Relaxed structures: P-3m1 HfS2(0001) on Cmc21 Si2N2O(110)

9 cells of HfS2(0001) on 4 of Si2N2O(110), with [2-1-10] along [1-10]; the film is strained by +2.8% and −4.2% in the plane and +0.9% along its normal. The learned potential PET-MAD placed the film on the substrate, for up to three pairs of terminations. DFT then relaxed up to 6 Å on each side of the interface, with the rest of the substrate held and the rest of the film rigid, and the same atoms of each slab alone.

The strained slab of P-3m1 HfS2(0001) alone (36 Hf and 72 S atoms), relaxed in r2SCAN+rVV10:
108
Lattice="0 10.4348 0 -9.6977 -5.2174 0 0 0 34.56" pbc="T T F"
S -8.572 -2.551 6.96
S -5.339 -0.812 6.96
S -8.572 0.927 6.96
S -2.107 0.927 6.96
S -5.339 2.666 6.96
S -8.572 4.405 6.96
S -2.107 4.405 6.96
S -5.339 6.144 6.96
S -2.107 7.883 6.96
Hf -9.68 -4.291 8.41
Hf -6.448 -2.552 8.41
Hf -9.68 -0.813 8.41
Hf -3.215 -0.813 8.41
Hf -6.448 0.927 8.41
Hf -9.68 2.666 8.41
Hf -3.215 2.666 8.41
Hf -6.448 4.405 8.41
Hf -3.215 6.144 8.41
S -7.554 -0.812 9.86
S -4.322 0.927 9.86
S -7.554 2.666 9.86
S -1.089 2.666 9.86
S -4.322 4.405 9.86
S -7.554 6.145 9.86
S -1.089 6.145 9.86
S -4.322 7.884 9.86
S -1.089 9.623 9.86
S -8.678 -2.547 12.86
S -5.445 -0.808 12.86
S -8.678 0.931 12.86
S -2.213 0.931 12.86
S -5.445 2.67 12.86
S -8.678 4.409 12.86
S -2.213 4.409 12.86
S -5.445 6.148 12.86
S -2.213 7.887 12.86
Hf -6.554 -2.547 14.306
Hf -3.321 -0.808 14.306
Hf -6.554 0.932 14.306
Hf -0.088 0.932 14.306
Hf -3.321 2.671 14.306
Hf -6.554 4.41 14.306
Hf -0.088 4.41 14.306
Hf -3.321 6.149 14.306
Hf -0.088 7.888 14.306
S -7.662 -0.807 15.753
S -4.43 0.932 15.753
S -7.662 2.671 15.753
S -1.197 2.671 15.753
S -4.43 4.411 15.753
S -7.662 6.15 15.753
S -1.197 6.15 15.753
S -4.43 7.889 15.753
S -1.197 9.628 15.753
S -8.678 -2.547 18.796
S -5.445 -0.808 18.796
S -8.678 0.931 18.796
S -2.213 0.931 18.796
S -5.445 2.67 18.796
S -8.678 4.409 18.796
S -2.213 4.409 18.796
S -5.445 6.148 18.796
S -2.213 7.887 18.796
Hf -6.554 -2.547 20.243
Hf -3.321 -0.808 20.243
Hf -6.554 0.932 20.243
Hf -0.088 0.932 20.243
Hf -3.321 2.671 20.243
Hf -6.554 4.41 20.243
Hf -0.088 4.41 20.243
Hf -3.321 6.149 20.243
Hf -0.088 7.888 20.243
S -7.662 -0.807 21.69
S -4.43 0.932 21.69
S -7.662 2.671 21.69
S -1.197 2.671 21.69
S -4.43 4.411 21.69
S -7.662 6.15 21.69
S -1.197 6.15 21.69
S -4.43 7.889 21.69
S -1.197 9.628 21.69
S -8.772 -2.542 24.701
S -5.54 -0.803 24.701
S -8.772 0.936 24.701
S -2.307 0.936 24.701
S -5.54 2.675 24.701
S -8.772 4.414 24.701
S -2.307 4.414 24.701
S -5.54 6.154 24.701
S -2.307 7.893 24.701
Hf -6.652 -2.546 26.146
Hf -3.419 -0.807 26.146
Hf -6.652 0.932 26.146
Hf -0.187 0.932 26.146
Hf -3.419 2.671 26.146
Hf -6.652 4.41 26.146
Hf -0.187 4.41 26.146
Hf -3.419 6.149 26.146
Hf -0.187 7.889 26.146
S -7.762 -0.8 27.593
S -4.529 0.939 27.593
S -7.762 2.678 27.593
S -1.296 2.678 27.593
S -4.529 4.417 27.593
S -7.762 6.156 27.593
S -1.296 6.156 27.593
S -4.529 7.895 27.593
S -1.296 9.634 27.593
